Relaxed structures from a DFT study of the reaction H* + H* → H2(g) (recombinative desorption) at neighbouring atoms of two dimers in one row (Si-H and Si-H) on H-covered Si(001)-2×1, with one Ga atom as the first atom's partner in its dimer

They can include metastable forms and reference structures, such as a clean host or a free molecule. Learned potentials proposed many of the starting structures, and made any amorphous part.

A slab (GaH47Si111), relaxed in r2SCAN+rVV10 with the first 64 atoms held:
159
Lattice="15.3748 0 0 0 15.3748 0 0 0 22.5" pbc="T T F"
H 1.922 0.789 6
H 5.766 0.789 6
H 9.609 0.789 6
H 13.453 0.789 6
H 1.922 3.055 6
H 5.766 3.055 6
H 9.609 3.055 6
H 13.453 3.055 6
H 1.922 4.633 6
H 5.766 4.633 6
H 9.609 4.633 6
H 13.453 4.633 6
H 1.922 6.899 6
H 5.766 6.899 6
H 9.609 6.899 6
H 13.453 6.899 6
H 1.922 8.476 6
H 5.766 8.476 6
H 9.609 8.476 6
H 13.453 8.476 6
H 1.922 10.742 6
H 5.766 10.742 6
H 9.609 10.742 6
H 13.453 10.742 6
H 1.922 12.32 6
H 5.766 12.32 6
H 9.609 12.32 6
H 13.453 12.32 6
H 1.922 14.586 6
H 5.766 14.586 6
H 9.609 14.586 6
H 13.453 14.586 6
Si 1.922 1.922 6.968
Si 5.766 1.922 6.968
Si 9.609 1.922 6.968
Si 13.453 1.922 6.968
Si 1.922 5.766 6.968
Si 5.766 5.766 6.968
Si 9.609 5.766 6.968
Si 13.453 5.766 6.968
Si 1.922 9.609 6.968
Si 5.766 9.609 6.968
Si 9.609 9.609 6.968
Si 13.453 9.609 6.968
Si 1.922 13.453 6.968
Si 5.766 13.453 6.968
Si 9.609 13.453 6.968
Si 13.453 13.453 6.968
Si 0 1.922 8.327
Si 3.844 1.922 8.327
Si 7.687 1.922 8.327
Si 11.531 1.922 8.327
Si 0 5.766 8.327
Si 3.844 5.766 8.327
Si 7.687 5.766 8.327
Si 11.531 5.766 8.327
Si 0 9.609 8.327
Si 3.844 9.609 8.327
Si 7.687 9.609 8.327
Si 11.531 9.609 8.327
Si 0 13.453 8.327
Si 3.844 13.453 8.327
Si 7.687 13.453 8.327
Si 11.531 13.453 8.327
Si 3.874 0 9.683
Si 7.65 0 9.681
Si 11.564 0 9.683
Si 15.341 0 9.683
Si 3.875 3.842 9.68
Si 7.657 3.846 9.686
Si 11.561 3.845 9.687
Si 15.346 3.84 9.678
Si 3.878 7.687 9.683
Si 7.662 7.687 9.693
Si 11.562 7.687 9.689
Si 15.338 7.687 9.687
Si 3.875 11.533 9.68
Si 7.657 11.529 9.686
Si 11.561 11.529 9.687
Si 15.346 11.534 9.678
Si 1.92 0 10.958
Si 9.605 0 10.95
Si 1.923 3.842 10.956
Si 9.609 3.853 10.971
Si 1.922 7.687 10.956
Si 9.617 7.687 10.982
Si 1.922 11.533 10.956
Si 9.609 11.522 10.971
Si 5.762 0 11.123
Si 13.453 0 11.124
Si 5.761 3.839 11.117
Si 13.461 3.835 11.113
Si 5.765 7.687 11.127
Si 13.448 7.688 11.133
Si 5.761 11.536 11.117
Si 13.461 11.54 11.113
Si 1.92 1.922 12.273
Si 9.604 1.919 12.27
Si 1.923 5.764 12.27
Si 9.614 5.77 12.315
Si 1.923 9.61 12.27
Si 9.614 9.605 12.315
Si 1.92 13.453 12.273
Si 9.605 13.456 12.27
Si 5.761 1.921 12.523
Si 13.453 1.92 12.525
Si 13.466 5.746 12.514
Si 5.755 5.754 12.517
Si 5.755 9.62 12.517
Si 13.466 9.629 12.514
Si 5.761 13.454 12.523
Si 13.453 13.455 12.525
Si 0.108 1.921 13.767
Si 3.733 1.921 13.766
Si 7.79 1.919 13.761
Si 11.417 1.903 13.761
Si 11.476 5.684 13.792
Si 0.113 5.761 13.761
Si 3.732 5.763 13.764
Si 7.763 5.764 13.781
Si 0.113 9.613 13.761
Si 3.732 9.612 13.764
Si 7.763 9.61 13.781
Si 11.476 9.691 13.792
Si 0.108 13.453 13.767
Si 3.733 13.453 13.766
Si 7.79 13.455 13.761
Si 11.417 13.472 13.76
Ga 10.656 7.687 14.738
Si 0.717 0 14.987
Si 3.125 0 14.986
Si 8.398 0 14.984
Si 10.806 0 14.985
Si 0.718 3.843 14.986
Si 3.126 3.843 14.986
Si 8.391 3.837 14.988
Si 10.799 3.796 14.992
Si 0.715 7.687 14.977
Si 3.124 7.688 14.98
Si 8.241 7.687 15.041
Si 0.719 11.532 14.986
Si 3.126 11.532 14.986
Si 8.392 11.538 14.988
Si 10.799 11.579 14.992
H 0.182 0 16.38
H 3.661 0.001 16.38
H 7.861 -0.001 16.377
H 11.345 0 16.378
H 0.18 3.846 16.379
H 3.663 3.844 16.379
H 7.862 3.821 16.384
H 11.33 3.787 16.388
H 0.18 7.687 16.372
H 3.655 7.688 16.375
H 7.669 7.686 16.418
H 0.181 11.528 16.379
H 3.664 11.531 16.379
H 7.862 11.555 16.384
H 11.33 11.588 16.387

A slab (GaH45Si111), relaxed in r2SCAN+rVV10 with the first 64 atoms held:
157
Lattice="15.3748 0 0 0 15.3748 0 0 0 22.5" pbc="T T F"
H 1.922 0.789 6
H 5.766 0.789 6
H 9.609 0.789 6
H 13.453 0.789 6
H 1.922 3.055 6
H 5.766 3.055 6
H 9.609 3.055 6
H 13.453 3.055 6
H 1.922 4.633 6
H 5.766 4.633 6
H 9.609 4.633 6
H 13.453 4.633 6
H 1.922 6.899 6
H 5.766 6.899 6
H 9.609 6.899 6
H 13.453 6.899 6
H 1.922 8.476 6
H 5.766 8.476 6
H 9.609 8.476 6
H 13.453 8.476 6
H 1.922 10.742 6
H 5.766 10.742 6
H 9.609 10.742 6
H 13.453 10.742 6
H 1.922 12.32 6
H 5.766 12.32 6
H 9.609 12.32 6
H 13.453 12.32 6
H 1.922 14.586 6
H 5.766 14.586 6
H 9.609 14.586 6
H 13.453 14.586 6
Si 1.922 1.922 6.968
Si 5.766 1.922 6.968
Si 9.609 1.922 6.968
Si 13.453 1.922 6.968
Si 1.922 5.766 6.968
Si 5.766 5.766 6.968
Si 9.609 5.766 6.968
Si 13.453 5.766 6.968
Si 1.922 9.609 6.968
Si 5.766 9.609 6.968
Si 9.609 9.609 6.968
Si 13.453 9.609 6.968
Si 1.922 13.453 6.968
Si 5.766 13.453 6.968
Si 9.609 13.453 6.968
Si 13.453 13.453 6.968
Si 0 1.922 8.327
Si 3.844 1.922 8.327
Si 7.687 1.922 8.327
Si 11.531 1.922 8.327
Si 0 5.766 8.327
Si 3.844 5.766 8.327
Si 7.687 5.766 8.327
Si 11.531 5.766 8.327
Si 0 9.609 8.327
Si 3.844 9.609 8.327
Si 7.687 9.609 8.327
Si 11.531 9.609 8.327
Si 0 13.453 8.327
Si 3.844 13.453 8.327
Si 7.687 13.453 8.327
Si 11.531 13.453 8.327
Si 3.874 0 9.682
Si 7.651 0 9.68
Si 11.567 0 9.68
Si 15.343 0 9.682
Si 3.874 3.842 9.679
Si 7.656 3.845 9.684
Si 11.564 3.845 9.684
Si 15.348 3.84 9.677
Si 3.877 7.687 9.683
Si 7.664 7.688 9.697
Si 11.558 7.689 9.694
Si 15.337 7.687 9.687
Si 3.874 11.533 9.68
Si 7.658 11.529 9.688
Si 11.559 11.528 9.69
Si 15.346 11.535 9.677
Si 9.608 0.003 10.946
Si 1.921 0 10.957
Si 1.923 3.842 10.956
Si 9.61 3.85 10.963
Si 1.921 7.687 10.956
Si 9.614 7.691 10.996
Si 1.922 11.533 10.956
Si 9.605 11.519 10.98
Si 5.761 0.002 11.12
Si 13.455 0.002 11.122
Si 5.76 3.838 11.115
Si 13.463 3.834 11.112
Si 5.764 7.686 11.126
Si 13.447 7.687 11.134
Si 5.761 11.536 11.117
Si 13.462 11.541 11.113
Si 1.92 1.922 12.273
Si 9.606 1.92 12.265
Si 1.924 5.764 12.27
Si 9.619 5.764 12.312
Si 1.922 9.61 12.269
Si 9.621 9.608 12.346
Si 1.92 13.453 12.273
Si 9.609 13.458 12.266
Si 5.76 1.921 12.521
Si 13.453 1.92 12.525
Si 13.468 5.744 12.514
Si 5.753 5.753 12.515
Si 5.745 9.619 12.515
Si 13.471 9.63 12.514
Si 5.756 13.456 12.517
Si 13.456 13.457 12.523
Si 0.108 1.921 13.767
Si 3.733 1.921 13.765
Si 7.792 1.919 13.756
Si 11.417 1.904 13.758
Si 11.478 5.676 13.789
Si 0.114 5.761 13.762
Si 3.732 5.762 13.764
Si 7.76 5.758 13.775
Si 0.115 9.613 13.762
Si 3.727 9.612 13.765
Si 7.734 9.598 13.804
Si 11.495 9.699 13.808
Si 0.108 13.454 13.767
Si 3.732 13.454 13.766
Si 7.784 13.466 13.75
Si 11.422 13.478 13.756
Ga 10.671 7.687 14.721
Si 8.412 11.543 14.921
Si 0.718 0 14.987
Si 3.126 0.001 14.986
Si 8.399 0.003 14.981
Si 10.807 0.003 14.983
Si 0.719 3.842 14.986
Si 3.127 3.842 14.986
Si 8.39 3.834 14.985
Si 10.797 3.793 14.995
Si 0.716 7.686 14.978
Si 3.125 7.686 14.981
Si 8.271 7.674 15.013
Si 0.719 11.533 14.986
Si 3.126 11.533 14.987
Si 10.808 11.589 14.993
H 0.182 0 16.38
H 3.662 0.001 16.38
H 7.859 0.001 16.373
H 11.346 0.003 16.375
H 0.181 3.845 16.379
H 3.664 3.843 16.379
H 7.858 3.817 16.38
H 11.329 3.783 16.389
H 0.181 7.686 16.372
H 3.656 7.688 16.376
H 0.18 11.529 16.379
H 3.663 11.532 16.38
H 11.324 11.61 16.392

A slab (GaH45Si111), relaxed in r2SCAN+rVV10 with the first 64 atoms held:
157
Lattice="15.3748 0 0 0 15.3748 0 0 0 22.5" pbc="T T F"
H 1.922 0.789 6
H 5.766 0.789 6
H 9.609 0.789 6
H 13.453 0.789 6
H 1.922 3.055 6
H 5.766 3.055 6
H 9.609 3.055 6
H 13.453 3.055 6
H 1.922 4.633 6
H 5.766 4.633 6
H 9.609 4.633 6
H 13.453 4.633 6
H 1.922 6.899 6
H 5.766 6.899 6
H 9.609 6.899 6
H 13.453 6.899 6
H 1.922 8.476 6
H 5.766 8.476 6
H 9.609 8.476 6
H 13.453 8.476 6
H 1.922 10.742 6
H 5.766 10.742 6
H 9.609 10.742 6
H 13.453 10.742 6
H 1.922 12.32 6
H 5.766 12.32 6
H 9.609 12.32 6
H 13.453 12.32 6
H 1.922 14.586 6
H 5.766 14.586 6
H 9.609 14.586 6
H 13.453 14.586 6
Si 1.922 1.922 6.968
Si 5.766 1.922 6.968
Si 9.609 1.922 6.968
Si 13.453 1.922 6.968
Si 1.922 5.766 6.968
Si 5.766 5.766 6.968
Si 9.609 5.766 6.968
Si 13.453 5.766 6.968
Si 1.922 9.609 6.968
Si 5.766 9.609 6.968
Si 9.609 9.609 6.968
Si 13.453 9.609 6.968
Si 1.922 13.453 6.968
Si 5.766 13.453 6.968
Si 9.609 13.453 6.968
Si 13.453 13.453 6.968
Si 0 1.922 8.327
Si 3.844 1.922 8.327
Si 7.687 1.922 8.327
Si 11.531 1.922 8.327
Si 0 5.766 8.327
Si 3.844 5.766 8.327
Si 7.687 5.766 8.327
Si 11.531 5.766 8.327
Si 0 9.609 8.327
Si 3.844 9.609 8.327
Si 7.687 9.609 8.327
Si 11.531 9.609 8.327
Si 0 13.453 8.327
Si 3.844 13.453 8.327
Si 7.687 13.453 8.327
Si 11.531 13.453 8.327
Si 3.871 0.001 9.677
Si 7.651 0.001 9.676
Si 11.575 0.001 9.676
Si 15.346 0.001 9.68
Si 3.878 3.842 9.684
Si 7.654 3.844 9.684
Si 11.564 3.843 9.684
Si 15.344 3.842 9.681
Si 3.87 7.684 9.681
Si 7.655 7.692 9.701
Si 11.539 7.7 9.712
Si 15.332 7.686 9.686
Si 3.879 11.527 9.681
Si 7.661 11.528 9.684
Si 11.577 11.528 9.679
Si 15.351 11.532 9.678
Si 9.613 0.033 10.932
Si 1.923 -0.001 10.958
Si 1.923 3.842 10.956
Si 9.608 3.867 10.956
Si 1.916 7.68 10.955
Si 9.584 7.719 11.03
Si 1.927 11.527 10.957
Si 9.623 11.534 10.951
Si 5.758 0.003 11.109
Si 13.462 0.004 11.119
Si 5.766 3.84 11.126
Si 13.457 3.842 11.12
Si 5.752 7.665 11.124
Si 13.444 7.679 11.133
Si 5.77 11.513 11.119
Si 13.468 11.528 11.117
Si 9.646 13.476 12.223
Si 1.922 1.921 12.273
Si 9.608 1.936 12.266
Si 1.922 5.761 12.275
Si 9.599 5.765 12.315
Si 1.924 9.603 12.269
Si 1.928 13.45 12.27
Si 9.632 9.687 12.385
Si 5.764 1.912 12.521
Si 13.455 1.921 12.524
Si 5.779 5.748 12.539
Si 13.445 5.751 12.531
Si 5.75 9.588 12.52
Si 13.474 9.61 12.519
Si 5.741 13.448 12.488
Si 13.477 13.454 12.51
Si 7.785 13.444 13.679
Si 11.446 13.477 13.735
Si 0.11 1.92 13.767
Si 3.735 1.92 13.765
Si 7.795 1.892 13.759
Si 11.42 1.914 13.758
Si 11.443 5.711 13.801
Si 0.107 5.759 13.763
Si 3.739 5.759 13.763
Si 7.789 5.792 13.813
Si 0.12 9.603 13.765
Si 3.729 9.595 13.766
Si 11.513 9.622 13.836
Si 0.12 13.45 13.766
Si 3.736 13.449 13.767
Si 7.688 9.37 13.887
Si 8.529 11.404 14.52
Ga 10.472 7.673 14.754
Si 10.868 11.559 14.946
Si 0.72 3.841 14.986
Si 3.128 3.841 14.986
Si 8.38 3.822 14.982
Si 10.79 3.804 14.992
Si 0.718 7.678 14.984
Si 3.126 7.674 14.989
Si 0.727 11.526 14.983
Si 3.135 11.523 14.982
Si 8.424 15.328 14.965
Si 0.722 15.373 14.985
Si 3.131 15.373 14.984
Si 10.827 15.368 14.97
Si 8.114 7.585 15.341
H 7.869 15.29 16.349
H 0.184 3.838 16.379
H 3.664 3.838 16.379
H 7.861 3.79 16.382
H 11.324 3.784 16.385
H 0.179 7.684 16.377
H 3.661 7.682 16.382
H 0.193 11.528 16.377
H 3.669 11.527 16.377
H 11.178 11.634 16.403
H 0.188 15.368 16.379
H 3.667 15.371 16.377
H 11.355 15.354 16.366
